Relaxed structures: Pnma CaSnO3(010) on Fm-3m CaS(100)

1 cell of CaSnO3(010) on 2 of CaS(100), with [100] along [001]; the film is strained by +3.2% and +0.0% in the plane and −0.9% along its normal. The learned potential PET-MAD placed the film on the substrate, for up to three pairs of terminations. DFT then relaxed up to 6 Å on each side of the interface, with the rest of the substrate held and the rest of the film rigid, and the same atoms of each slab alone.

The interface (24 Ca, 30 O, 14 S and 10 Sn atoms), relaxed in r2SCAN+rVV10:
78
Lattice="4.0193 4.0193 0 -4.0193 4.0193 0 0 0 50.4" pbc="T T F"
S -2.006 2.008 6.715
S -2.006 6.027 6.715
Ca -4.016 4.017 6.796
Ca 0.003 4.017 6.796
Ca -2.007 2.009 9.555
S -4.019 4.019 9.59
S 0 4.019 9.59
Ca -2.007 6.028 9.555
Ca 0 0 12.412
S -2.01 2.01 12.412
S 2.01 2.01 12.412
Ca 0 4.019 12.412
S 0 0 15.255
Ca -2.01 2.01 15.255
Ca 2.01 2.01 15.255
S 0 4.019 15.255
Ca 0 0 18.097
S -2.01 2.01 18.097
S 2.01 2.01 18.097
Ca 0 4.019 18.097
Ca -2.017 2.024 20.884
Ca -1.996 6.022 20.884
S -0.012 0.021 20.97
S 0.02 4.008 20.97
S -2.099 2.124 23.65
S -1.896 5.942 23.65
Ca 0.061 3.946 24.017
Ca 3.945 4.082 24.015
O -0.011 1.452 25.88
O 1.452 4.01 25.88
Sn 1.982 2.028 26.15
Sn 2.027 6.003 26.15
O -1.61 3.998 26.443
O -0.022 6.428 26.446
O 1.448 2.243 28.102
Ca -3.812 4.164 28.056
Ca 0.144 4.228 28.055
O 2.242 5.468 28.102
O -1.64 4 29.605
O -0.021 6.401 29.609
Sn -2.019 6.011 30.042
Sn 1.992 6.022 30.042
O -0.006 1.622 30.458
O 1.622 4.016 30.458
O -2.277 2.584 31.985
Ca -0.157 3.771 31.985
Ca 3.771 3.859 31.984
O -1.445 5.758 31.984
O -0.001 1.616 33.524
O 1.615 4.021 33.521
Sn 2.003 2.005 33.938
Sn 2.003 6.025 33.938
O -1.63 4.009 34.355
O -0.014 6.413 34.352
O 1.428 2.272 35.892
Ca -3.788 4.17 35.891
Ca 0.143 4.26 35.892
O 2.262 5.445 35.892
O -1.628 4.008 37.429
O -0.014 6.412 37.429
Sn 2.002 2.005 37.845
Sn 2.003 6.025 37.846
O -0.001 1.617 38.26
O 1.615 4.021 38.264
O -2.279 2.587 39.794
Ca -0.169 3.776 39.776
Ca 3.772 3.853 39.776
O -1.436 5.76 39.794
O -0.005 1.561 41.334
O 1.557 4.018 41.335
Sn -2.025 2.03 41.752
Sn -1.993 6.016 41.751
O -1.55 4.009 42.134
O -0.014 6.494 42.131
Ca 0.097 0.353 43.47
Ca 0.35 4.118 43.47
O 1.472 2.187 43.685
O 2.183 5.497 43.685

The strained slab of Pnma CaSnO3(010) alone (10 Ca, 30 O and 10 Sn atoms), relaxed in r2SCAN+rVV10:
50
Lattice="4.0193 4.0193 0 -4.0193 4.0193 0 0 0 32" pbc="T T F"
O 0.024 1.558 7.061
O 1.557 4.044 7.06
Sn -1.929 1.956 7.44
Sn 1.956 2.091 7.439
O -1.783 3.99 7.746
O -0.03 6.257 7.747
Ca -3.778 4.127 9.271
Ca 0.107 4.262 9.27
O 1.425 2.276 9.372
O 2.275 5.444 9.372
O -1.654 4.005 10.845
O -0.015 6.386 10.849
Sn 2 2 11.308
Sn 2.001 6.02 11.309
O 0.001 1.643 11.739
O 1.644 4.02 11.739
O -2.27 2.59 13.248
Ca -0.15 3.776 13.249
Ca 3.778 3.865 13.248
O -1.437 5.763 13.248
O 0.006 1.622 14.787
O 1.622 4.027 14.785
Sn -2.009 2.011 15.201
Sn 2.01 2.011 15.202
O -1.623 4.014 15.619
O -0.006 6.419 15.616
O 1.435 2.277 17.155
Ca -3.781 4.176 17.155
Ca 0.15 4.266 17.155
O 2.27 5.451 17.155
O -1.621 4.013 18.692
O -0.007 6.417 18.693
Sn -2.009 2.011 19.11
Sn 2.01 2.011 19.109
O 0.007 1.623 19.524
O 1.622 4.027 19.528
Ca -0.162 3.782 21.039
Ca 3.779 3.859 21.039
O -2.272 2.593 21.057
O -1.429 5.766 21.057
O 0.002 1.567 22.598
O 1.564 4.023 22.598
Sn -2.018 2.036 23.015
Sn -1.986 6.022 23.015
O -1.542 4.015 23.397
O -0.006 6.5 23.395
Ca 0.104 0.358 24.734
Ca 0.357 4.124 24.733
O 1.479 2.192 24.948
O 2.19 5.502 24.949

The interface (24 Ca, 30 O, 14 S and 10 Sn atoms), relaxed in r2SCAN+rVV10:
78
Lattice="4.0193 4.0193 0 -4.0193 4.0193 0 0 0 50.4" pbc="T T F"
S -2.006 2.008 6.521
S -2.006 6.027 6.521
Ca -4.016 4.017 6.603
Ca 0.003 4.017 6.603
Ca -2.007 2.009 9.361
S -4.019 4.019 9.396
S 0 4.019 9.396
Ca -2.007 6.028 9.361
Ca 0 0 12.219
S -2.01 2.01 12.219
S 2.01 2.01 12.219
Ca 0 4.019 12.219
S 0 0 15.061
Ca -2.01 2.01 15.061
Ca 2.01 2.01 15.061
S 0 4.019 15.061
Ca 0 0 17.903
S -2.01 2.01 17.903
S 2.01 2.01 17.903
Ca 0 4.019 17.903
Ca -2.019 2.019 20.723
S 0.01 4.008 20.748
S 4.008 4.029 20.748
Ca -2.001 6.02 20.723
S -1.968 5.978 23.529
S 1.958 6.071 23.529
Ca -0.035 0.042 23.646
Ca 0.042 3.985 23.646
O 0.175 3.574 25.946
O 3.573 4.195 25.946
Ca -1.7 2.11 26.212
Ca 2.109 2.32 26.212
O -2.005 4.463 27.566
O 0.443 6.034 27.565
Sn -3.983 4.014 27.911
Sn -0.006 4.056 27.911
O -0.385 2.024 28.313
O 2.024 3.635 28.313
Ca 1.778 1.862 29.884
O -3.442 3.769 29.875
O -0.25 4.599 29.875
Ca 1.861 5.799 29.883
O -0.382 2.023 31.402
O 2.022 3.638 31.405
Sn 0.006 0.007 31.819
Sn 0.006 4.027 31.819
O -2.01 4.415 32.233
O 0.393 6.03 32.236
Ca -1.854 2.262 33.773
O 0.266 3.447 33.773
O 3.451 4.293 33.773
Ca -1.765 6.192 33.772
O -2.011 4.414 35.31
O 0.395 6.029 35.31
Sn 0.006 0.007 35.726
Sn 0.006 4.027 35.727
O -0.382 2.023 36.145
O 2.022 3.639 36.141
Ca 1.774 1.861 37.68
O -3.441 3.76 37.68
O -0.254 4.605 37.681
Ca 1.866 5.792 37.681
O -0.382 2.023 39.217
O 2.022 3.638 39.22
Sn -4.018 4.019 39.63
Sn 0 4.022 39.63
O -2.016 4.407 40.073
O 0.385 6.024 40.079
O 0.266 3.448 41.568
O 3.449 4.289 41.568
Ca -1.881 2.252 41.663
Ca -1.77 6.16 41.66
O -2.029 4.264 43.18
O 0.246 6.014 43.185
Sn -0.038 0.092 43.506
Sn 0.089 3.985 43.506
O -0.452 2.048 43.883
O 2.045 3.572 43.878

The strained slab of Pnma CaSnO3(010) alone (10 Ca, 30 O and 10 Sn atoms), relaxed in r2SCAN+rVV10:
50
Lattice="4.0193 4.0193 0 -4.0193 4.0193 0 0 0 32" pbc="T T F"
O 0.194 3.493 7.053
O 3.492 4.215 7.053
Ca -1.637 2.13 7.276
Ca 2.13 2.383 7.277
O -2.003 4.497 8.602
O 0.476 6.038 8.601
Sn -3.981 4.026 8.98
Sn 0.006 4.059 8.979
O -0.423 2.029 9.404
O 2.027 3.597 9.405
O -3.429 3.773 10.941
O -0.246 4.611 10.941
Ca 1.781 1.862 10.958
Ca 1.862 5.802 10.957
O -0.375 2.029 12.471
O 2.028 3.644 12.473
Sn 0.013 0.014 12.888
Sn 0.013 4.033 12.887
O -2.004 4.421 13.302
O 0.399 6.036 13.305
Ca -1.847 2.268 14.841
O 0.272 3.454 14.841
O 3.457 4.299 14.841
Ca -1.759 6.198 14.841
O -2.004 4.42 16.379
O 0.401 6.035 16.378
Sn 0.012 0.013 16.795
Sn 0.013 4.033 16.795
O -0.375 2.03 17.213
O 2.029 3.645 17.209
Ca 1.781 1.867 18.749
O -3.435 3.766 18.749
O -0.248 4.611 18.749
Ca 1.872 5.798 18.749
O -0.375 2.029 20.286
O 2.028 3.644 20.288
Sn -4.011 4.025 20.698
Sn 0.007 4.028 20.698
O -2.009 4.414 21.141
O 0.391 6.03 21.147
O 0.272 3.454 22.636
O 3.455 4.296 22.636
Ca -1.874 2.259 22.732
Ca -1.764 6.166 22.729
O -2.023 4.271 24.248
O 0.252 6.02 24.253
Sn -0.032 0.099 24.575
Sn 0.095 3.991 24.574
O 2.051 3.578 24.946
O -0.446 2.055 24.952
